Relaxed structures from a DFT study of one Cu atom on free-standing monolayer 1H-WSe2 with one W vacancy

They can include metastable forms and reference structures, such as a clean host or a free molecule. Learned potentials proposed many of the starting structures, and made any amorphous part.

A slab (CuSe54W26, net moment 1 μB), relaxed in r2SCAN+rVV10:
81
Lattice="14.8463 8.5715 0 -14.8463 8.5715 0 0 0 17" pbc="T T F"
Se 0.004 2.088 6.683
Se -1.678 4.861 6.74
Se 9.794 7.59 6.741
Se 11.538 10.48 6.748
Se -1.809 16.092 6.694
Se 8.202 4.746 6.804
Se -8.275 4.776 6.827
Se -4.973 4.781 6.783
Se 1.653 4.826 6.772
Se 4.926 4.754 6.818
Se -6.625 7.624 6.816
Se 3.287 7.644 6.808
Se 6.558 7.62 6.799
Se -3.324 7.651 6.797
Se -0.01 7.662 6.8
Se -8.275 10.468 6.829
Se -4.982 10.473 6.809
Se -1.659 10.496 6.811
Se 1.645 10.498 6.82
Se 4.932 10.493 6.812
Se 8.219 10.484 6.783
Se -3.361 13.294 6.767
Se 0.026 13.353 6.846
Se -9.937 7.622 6.868
Se -11.555 10.44 6.862
Se 3.28 13.363 6.862
Se -13.349 7.709 7.058
Cu 14.384 8.828 8.195
W -4.957 2.861 8.425
W -1.64 2.963 8.376
W -3.317 5.734 8.449
W -0.02 5.743 8.446
W 9.861 5.715 8.447
W 11.46 8.508 8.374
W 8.221 8.574 8.45
W -1.713 14.203 8.438
W 4.937 2.859 8.505
W 1.688 2.955 8.453
W -6.603 5.716 8.476
W 3.284 5.742 8.475
W 6.57 5.721 8.473
W -8.251 8.57 8.504
W -4.97 8.576 8.477
W -1.671 8.59 8.468
W 1.64 8.593 8.478
W 4.934 8.585 8.476
W -6.623 11.424 8.483
W -3.332 11.427 8.471
W -0.008 11.434 8.492
W 3.298 11.428 8.497
W 6.593 11.429 8.474
W 4.945 14.286 8.526
W -11.528 8.561 8.599
W 1.666 14.269 8.588
Se 0.004 1.882 9.956
Se 11.585 10.452 10.025
Se -1.638 16.19 9.987
Se -4.944 4.745 10.118
Se -1.664 4.783 10.111
Se 1.624 4.816 10.141
Se 8.226 4.771 10.132
Se -3.313 7.623 10.133
Se -0.021 7.635 10.129
Se 3.286 7.638 10.146
Se 6.587 7.629 10.134
Se 9.874 7.619 10.112
Se -4.969 10.477 10.147
Se -1.675 10.482 10.143
Se 8.264 10.478 10.117
Se -3.351 13.332 10.136
Se 3.271 1.941 10.181
Se 4.929 4.783 10.15
Se -9.851 7.607 10.212
Se -6.593 7.61 10.155
Se -8.256 10.48 10.167
Se 1.639 10.48 10.16
Se 4.956 10.475 10.152
Se -0.049 13.335 10.165
Se 3.327 13.294 10.206
Se 6.616 13.32 10.157
Se 1.761 16.115 10.317

A slab (CuSe54W26, net moment 1 μB), relaxed in r2SCAN+rVV10:
81
Lattice="14.8463 8.5715 0 -14.8463 8.5715 0 0 0 17" pbc="T T F"
Se -13.035 7.532 6.693
Se 13.034 7.534 6.682
Se -3.374 13.262 6.738
Se -0.001 13.325 6.747
Se 3.373 13.26 6.74
Se 3.266 1.919 6.846
Se -4.931 4.744 6.828
Se 4.929 4.748 6.819
Se -9.836 7.587 6.766
Se -6.582 7.594 6.808
Se -3.293 7.595 6.815
Se -0.002 7.59 6.826
Se 3.29 7.598 6.811
Se 6.581 7.597 6.807
Se 9.838 7.592 6.771
Se -4.967 10.441 6.796
Se -1.657 10.448 6.781
Se 1.654 10.449 6.782
Se 4.966 10.443 6.798
Se -8.264 10.46 6.81
Se 8.264 10.462 6.817
Se -6.633 13.305 6.799
Se 6.632 13.304 6.803
Se -3.266 1.918 6.862
Se -1.635 4.728 6.868
Se 1.631 4.732 6.862
Se -0.005 1.73 7.058
Cu 0.007 16.617 8.194
W -11.446 8.559 8.438
W -3.311 11.405 8.447
W -0.002 11.421 8.424
W 3.308 11.405 8.449
W -1.749 14.243 8.374
W 1.745 14.243 8.373
W -4.967 14.256 8.445
W 4.963 14.256 8.446
W -6.585 5.697 8.482
W -3.3 5.715 8.503
W -0.001 5.713 8.526
W 3.298 5.716 8.497
W 6.582 5.697 8.477
W -8.234 8.546 8.47
W 8.23 8.546 8.474
W -4.945 8.553 8.476
W -1.652 8.568 8.475
W 1.649 8.569 8.473
W 4.942 8.554 8.475
W 11.441 8.558 8.452
W -9.901 11.421 8.492
W -6.607 11.402 8.467
W 6.604 11.403 8.472
W 9.899 11.419 8.504
W -1.653 2.881 8.599
W 1.652 2.882 8.588
Se -13.206 7.632 9.986
Se 13.214 7.637 9.953
Se -0.001 13.38 10.024
Se -9.874 7.576 10.136
Se -6.591 7.603 10.146
Se 6.585 7.6 10.145
Se 9.861 7.571 10.14
Se -8.243 10.453 10.142
Se -4.948 10.464 10.131
Se -1.641 10.491 10.116
Se 1.637 10.491 10.116
Se 4.944 10.463 10.133
Se 8.237 10.451 10.149
Se -6.604 13.309 10.127
Se -3.313 13.312 10.109
Se 3.307 13.315 10.11
Se 6.599 13.311 10.131
Se -4.951 4.755 10.166
Se -1.666 4.811 10.212
Se 1.668 4.809 10.206
Se 4.949 4.753 10.159
Se -3.297 7.63 10.154
Se -0.001 7.644 10.156
Se 3.294 7.628 10.151
Se -11.527 10.435 10.165
Se 11.527 10.435 10.181
Se 0.007 2.043 10.319

A slab (CuSe54W26, net moment 1 μB), relaxed in r2SCAN+rVV10:
81
Lattice="14.8463 8.5715 0 -14.8463 8.5715 0 0 0 17" pbc="T T F"
Se 13.058 7.539 6.67
Se -3.286 1.936 6.822
Se 8.211 4.741 6.841
Se -4.945 4.777 6.85
Se 6.577 7.602 6.843
Se 9.832 7.601 6.78
Se -4.975 10.468 6.843
Se -1.655 10.473 6.834
Se 1.664 10.472 6.85
Se 8.242 10.474 6.834
Se -3.348 13.286 6.78
Se 0.033 13.33 6.822
Se 4.924 4.733 6.883
Se -8.241 4.764 6.869
Se -1.641 4.81 6.857
Se 1.643 4.762 6.896
Se -9.901 7.613 6.896
Se -6.606 7.621 6.865
Se -3.305 7.631 6.85
Se 0.005 7.624 6.869
Se 3.297 7.612 6.865
Se -8.286 10.47 6.884
Se 4.956 10.466 6.85
Se 3.346 13.317 6.857
Se 3.236 1.868 6.988
Se -0.036 1.852 7.063
Se 1.586 16.186 7.064
W 11.504 8.552 8.397
W -1.688 14.258 8.396
W -6.586 5.714 8.527
W -3.3 5.737 8.525
W 6.585 5.708 8.522
W 9.888 5.709 8.466
W -4.951 8.579 8.521
W -1.657 8.586 8.517
W 1.655 8.583 8.527
W 4.954 8.566 8.521
W 8.236 8.56 8.494
W -6.611 11.421 8.522
W -3.315 11.425 8.494
W -0.004 11.428 8.496
W 3.318 11.417 8.525
W 6.607 11.415 8.517
W 9.894 11.427 8.496
W 4.938 2.852 8.58
W -1.705 2.961 8.554
W 1.621 2.951 8.643
W -9.878 5.705 8.555
W 0.001 5.736 8.555
W 3.299 5.725 8.551
W -11.48 8.5 8.643
W -8.239 8.567 8.551
W 1.712 14.187 8.554
Cu 0.437 0.253 8.837
Se 13.337 7.701 9.938
Se 9.922 7.612 10.129
Se 11.538 10.428 10.135
Se -3.293 13.359 10.129
Se -0.047 13.35 10.135
Se -4.941 4.748 10.183
Se -1.671 4.828 10.236
Se 4.956 4.775 10.218
Se 8.261 4.77 10.167
Se -6.573 7.614 10.2
Se -3.303 7.642 10.189
Se 3.307 7.644 10.2
Se 6.61 7.616 10.182
Se -0.007 7.659 10.196
Se -8.233 10.477 10.218
Se -4.946 10.489 10.182
Se -1.658 10.495 10.17
Se 1.641 10.49 10.184
Se 4.966 10.462 10.189
Se 8.26 10.46 10.17
Se 3.346 13.282 10.236
Se 6.629 13.308 10.196
Se 3.294 1.902 10.267
Se -0.028 2.095 10.33
Se 1.66 4.86 10.264
Se -9.807 7.58 10.265
Se 1.8 16.072 10.33

A slab (CuSe54W26, net moment 1 μB), relaxed in r2SCAN+rVV10:
81
Lattice="14.8463 8.5715 0 -14.8463 8.5715 0 0 0 17" pbc="T T F"
Se 3.292 1.901 6.747
Se -0.022 2.08 6.68
Se 1.66 4.854 6.737
Se -9.81 7.582 6.741
Se 1.792 16.085 6.694
Se -4.943 4.746 6.818
Se -1.671 4.818 6.77
Se 4.956 4.774 6.781
Se 8.258 4.769 6.827
Se -6.575 7.612 6.799
Se -3.304 7.637 6.808
Se 3.307 7.644 6.796
Se 6.609 7.617 6.815
Se -0.007 7.655 6.799
Se -8.236 10.477 6.783
Se -4.95 10.485 6.813
Se -1.663 10.491 6.82
Se 1.641 10.49 6.811
Se 4.964 10.466 6.809
Se 8.258 10.46 6.829
Se -0.043 13.346 6.848
Se 3.344 13.287 6.767
Se 6.627 13.309 6.804
Se 9.92 7.614 6.87
Se 11.537 10.432 6.862
Se -3.297 13.354 6.863
Se 13.333 7.702 7.062
Cu -14.401 8.817 8.192
W 4.94 2.854 8.424
W 1.622 2.956 8.374
W -9.878 5.707 8.447
W 0.003 5.736 8.444
W 3.3 5.727 8.447
W -11.476 8.501 8.373
W -8.238 8.567 8.449
W 1.696 14.195 8.44
W -1.705 2.946 8.451
W -6.588 5.713 8.473
W -3.301 5.734 8.474
W 6.585 5.709 8.475
W 9.884 5.706 8.528
W -4.951 8.577 8.476
W -1.657 8.585 8.478
W 1.654 8.583 8.468
W 4.952 8.568 8.476
W 8.233 8.562 8.504
W -6.611 11.421 8.475
W -3.316 11.419 8.499
W -0.01 11.427 8.493
W 3.314 11.42 8.471
W 6.606 11.417 8.483
W 9.893 11.423 8.505
W 11.511 8.554 8.601
W -1.685 14.261 8.59
Se -0.02 1.868 9.949
Se 3.244 1.874 10.024
Se 1.622 16.182 9.988
Se 4.925 4.738 10.116
Se -8.243 4.763 10.133
Se -1.64 4.807 10.14
Se 1.647 4.776 10.109
Se -9.892 7.612 10.111
Se -6.604 7.621 10.134
Se -3.304 7.63 10.146
Se 0.004 7.627 10.128
Se 3.296 7.616 10.132
Se -8.282 10.471 10.117
Se 1.657 10.474 10.143
Se 4.952 10.469 10.147
Se 3.334 13.325 10.137
Se -3.288 1.934 10.182
Se 8.211 4.741 10.157
Se -4.946 4.775 10.15
Se 6.576 7.603 10.155
Se 9.833 7.599 10.213
Se -4.974 10.467 10.153
Se -1.656 10.471 10.161
Se 8.239 10.473 10.167
Se -3.346 13.285 10.208
Se 0.032 13.328 10.166
Se -1.78 16.107 10.32

A slab (CuSe54W26, net moment 3 μB), relaxed in r2SCAN+rVV10:
81
Lattice="14.8463 8.5715 0 -14.8463 8.5715 0 0 0 17" pbc="T T F"
Se -3.294 1.902 6.844
Se 3.294 1.902 6.844
Se -8.235 4.754 6.837
Se -4.945 4.762 6.833
Se -1.649 4.801 6.812
Se 1.648 4.8 6.814
Se 4.942 4.763 6.834
Se 8.234 4.753 6.837
Se -9.866 7.6 6.811
Se -6.592 7.617 6.831
Se -3.301 7.626 6.832
Se -0.001 7.634 6.839
Se 3.3 7.626 6.832
Se 6.59 7.616 6.831
Se 9.864 7.599 6.811
Se -8.251 10.471 6.833
Se -4.955 10.471 6.831
Se -1.653 10.48 6.833
Se 1.652 10.48 6.834
Se 4.953 10.471 6.832
Se 8.249 10.471 6.833
Se -3.332 13.315 6.812
Se -0.001 13.339 6.846
Se 3.332 13.315 6.811
Se -0.001 1.934 6.887
Se -13.171 7.603 6.886
Se 13.17 7.603 6.888
Cu 0.001 0.002 8.499
W -4.951 2.857 8.499
W -1.681 2.942 8.5
W 1.679 2.94 8.501
W 4.949 2.857 8.5
W -9.888 5.708 8.5
W -6.588 5.715 8.499
W -3.296 5.724 8.5
W -0.001 5.726 8.501
W 3.293 5.726 8.501
W 6.587 5.715 8.5
W 9.886 5.708 8.499
W -11.46 8.556 8.5
W -8.242 8.561 8.5
W -4.949 8.571 8.5
W -1.657 8.582 8.5
W 1.656 8.581 8.501
W 4.948 8.571 8.5
W 8.24 8.562 8.499
W 11.459 8.556 8.5
W -6.605 11.418 8.5
W -3.312 11.428 8.5
W -0.001 11.426 8.501
W 3.31 11.428 8.5
W 6.603 11.418 8.5
W -1.708 14.217 8.501
W 1.708 14.217 8.501
Se -0.002 1.936 10.115
Se -13.173 7.605 10.113
Se 13.169 7.605 10.114
Se -3.295 1.902 10.156
Se 3.293 1.901 10.157
Se -8.235 4.754 10.162
Se -4.945 4.762 10.166
Se -1.651 4.8 10.189
Se 1.648 4.8 10.189
Se 4.943 4.763 10.167
Se 8.234 4.754 10.162
Se -9.866 7.599 10.187
Se -6.592 7.617 10.168
Se -3.301 7.626 10.168
Se -0.001 7.636 10.162
Se 3.3 7.627 10.17
Se 6.591 7.616 10.168
Se 9.864 7.599 10.187
Se -8.25 10.47 10.167
Se -4.955 10.471 10.168
Se -1.655 10.48 10.167
Se 1.652 10.48 10.167
Se 4.954 10.471 10.168
Se 8.249 10.471 10.167
Se -3.334 13.315 10.189
Se 0 13.339 10.156
Se 3.333 13.314 10.189

A slab (CuSe54W26, net moment 1 μB), relaxed in r2SCAN+rVV10:
81
Lattice="14.8463 8.5715 0 -14.8463 8.5715 0 0 0 17" pbc="T T F"
Se 0.013 2.067 6.682
Se -4.945 4.781 6.833
Se -1.659 4.837 6.787
Se 1.673 4.835 6.794
Se 4.954 4.779 6.84
Se -3.291 7.656 6.845
Se 0.006 7.67 6.843
Se 3.3 7.654 6.848
Se -11.52 10.461 6.834
Se 8.243 10.477 6.85
Se 11.532 10.461 6.819
Se -8.241 4.767 6.868
Se 8.248 4.764 6.872
Se -9.867 7.603 6.864
Se -6.585 7.63 6.853
Se 6.591 7.627 6.854
Se 9.867 7.598 6.859
Se -8.236 10.48 6.857
Se -4.942 10.49 6.868
Se -1.634 10.518 6.883
Se 1.643 10.517 6.883
Se 4.949 10.49 6.866
Se -3.307 13.339 6.89
Se 3.314 13.341 6.889
Se -13.198 7.657 7.012
Se 13.218 7.662 7.044
Se 0.005 13.406 6.975
W -1.647 2.907 8.401
W 1.659 2.908 8.411
W -4.941 2.874 8.495
W 4.952 2.875 8.507
W -6.579 5.723 8.517
W -3.293 5.741 8.496
W 0.005 5.739 8.473
W 3.304 5.742 8.503
W 6.588 5.723 8.522
W -8.227 8.572 8.529
W -4.939 8.58 8.524
W -1.645 8.595 8.525
W 1.655 8.595 8.526
W 4.947 8.58 8.524
W 8.235 8.573 8.525
W 11.446 8.584 8.547
W -6.6 11.429 8.532
W 6.61 11.429 8.527
W -9.877 5.711 8.553
W 9.886 5.711 8.554
W -11.44 8.586 8.561
W -3.304 11.431 8.552
W 0.004 11.447 8.575
W 3.313 11.432 8.551
W -1.743 14.269 8.625
W 1.752 14.269 8.627
Cu 0.014 16.642 8.804
Se 0.001 1.756 9.941
Se -3.261 1.944 10.137
Se -1.629 4.754 10.131
Se 1.637 4.758 10.137
Se 3.272 1.945 10.153
Se -8.208 4.759 10.196
Se -4.925 4.771 10.171
Se 4.935 4.775 10.18
Se 8.219 4.76 10.2
Se -9.829 7.614 10.233
Se -6.575 7.621 10.191
Se -3.287 7.621 10.184
Se 0.004 7.616 10.173
Se 3.296 7.625 10.188
Se 6.586 7.624 10.192
Se 9.844 7.618 10.228
Se -8.258 10.486 10.189
Se -4.96 10.467 10.203
Se -1.651 10.474 10.218
Se 1.66 10.475 10.218
Se 4.971 10.469 10.202
Se 8.27 10.489 10.182
Se -13.029 7.558 10.306
Se 13.039 7.559 10.318
Se -3.368 13.288 10.261
Se 3.38 13.287 10.26
Se 0.005 13.351 10.253

A slab (Se54W26), relaxed in r2SCAN+rVV10:
80
Lattice="14.8463 8.5715 0 -14.8463 8.5715 0 0 0 17" pbc="T T F"
Se -0.012 2.109 6.68
Se -1.676 4.849 6.824
Se 1.653 4.85 6.823
Se -8.249 4.763 6.891
Se -4.954 4.769 6.863
Se 4.932 4.77 6.862
Se 8.227 4.764 6.892
Se -9.862 7.601 6.89
Se -6.596 7.624 6.88
Se 6.574 7.624 6.88
Se 9.842 7.601 6.893
Se -3.307 7.663 6.873
Se -0.012 7.682 6.867
Se 3.285 7.664 6.872
Se 11.553 10.449 6.863
Se -11.575 10.452 6.859
Se -8.261 10.477 6.876
Se -4.967 10.492 6.891
Se -1.65 10.529 6.907
Se 1.626 10.53 6.907
Se 4.944 10.492 6.89
Se 8.24 10.477 6.877
Se -3.317 13.348 6.93
Se 3.294 13.348 6.927
Se -13.23 7.667 7.03
Se 13.209 7.666 7.036
Se -0.012 13.434 7.012
W -1.619 2.918 8.445
W 1.598 2.918 8.444
W -4.943 2.861 8.527
W 4.921 2.861 8.525
W -6.589 5.716 8.545
W -3.315 5.747 8.525
W 3.293 5.747 8.524
W 6.567 5.716 8.545
W -0.011 5.756 8.501
W -11.516 8.525 8.549
W 1.637 8.606 8.55
W 4.935 8.584 8.549
W -9.881 5.712 8.576
W 9.858 5.712 8.578
W 11.493 8.524 8.555
W -8.236 8.579 8.553
W -4.958 8.584 8.55
W -1.66 8.606 8.55
W 8.213 8.579 8.554
W -6.628 11.43 8.555
W -3.328 11.427 8.574
W 3.304 11.427 8.572
W 6.605 11.43 8.555
W -0.011 11.465 8.602
W -1.739 14.308 8.668
W 1.716 14.309 8.667
Se -0.01 1.797 9.97
Se 3.222 1.907 10.148
Se -3.244 1.908 10.15
Se -8.221 4.759 10.225
Se -4.934 4.76 10.202
Se -1.648 4.78 10.159
Se 1.626 4.78 10.159
Se 4.911 4.76 10.2
Se 8.197 4.759 10.226
Se -9.863 7.62 10.237
Se -6.592 7.617 10.218
Se -3.304 7.633 10.211
Se -0.011 7.632 10.202
Se 3.281 7.633 10.21
Se 6.568 7.617 10.218
Se 9.838 7.619 10.239
Se -8.288 10.486 10.214
Se -4.986 10.473 10.229
Se -1.669 10.488 10.243
Se 1.647 10.488 10.242
Se 4.963 10.473 10.228
Se 8.264 10.486 10.215
Se -13.093 7.567 10.312
Se 13.065 7.565 10.32
Se -3.387 13.293 10.273
Se 3.364 13.294 10.27
Se -0.011 13.371 10.289
